Relaxed crystal structures

Ba(OH)2 (Cm), relaxed in r2SCAN+rVV10:
{"group": "Cm", "cell": {"a": 9.084, "b": 3.785, "c": 4.046, "beta": 93.24}, "sites": [["Ba", "2a", 0, 0, 0], ["O", "2a", 0.551, 0, 0.4856], ["H", "2a", 0.6539, 0, 0.5607], ["O", "2a", 0.2864, 0, 0.8927], ["H", "2a", 0.2984, 0, 0.6569]]}

BaBe(OH)4 (P4bm), relaxed in r2SCAN+rVV10:
{"group": "P4bm", "cell": {"a": 6.555, "c": 4.479}, "sites": [["Ba", "2a", 0, 0, 0], ["Be", "2b", 0.5, 0, 0.5173], ["O", "4c", 0.1406, 0.6406, 0.7453], ["O", "4c", 0.3579, 0.8579, 0.3024], ["H", "4c", 0.1004, 0.6004, 0.9444], ["H", "4c", 0.2801, 0.7801, 0.4482]]}

BaBe(OH)4 (I4cm), relaxed in r2SCAN+rVV10:
{"group": "I4cm", "cell": {"a": 6.523, "c": 9.261}, "sites": [["Ba", "4a", 0, 0, 0], ["Be", "4b", 0.5, 0, 0.2434], ["O", "8c", 0.143, 0.643, 0.1377], ["O", "8c", 0.1435, 0.6435, 0.8473], ["H", "8c", 0.1182, 0.6182, 0.0355], ["H", "8c", 0.2226, 0.7226, 0.7772]]}

BaZn(OH)4 (P4bm), relaxed in r2SCAN+rVV10:
{"group": "P4bm", "cell": {"a": 6.735, "c": 4.911}, "sites": [["Ba", "2a", 0, 0, 0], ["Zn", "2b", 0.5, 0, 0.5045], ["O", "4c", 0.1566, 0.6566, 0.7679], ["O", "4c", 0.3314, 0.8314, 0.2819], ["H", "4c", 0.1064, 0.6064, 0.9391], ["H", "4c", 0.2639, 0.7639, 0.4299]]}
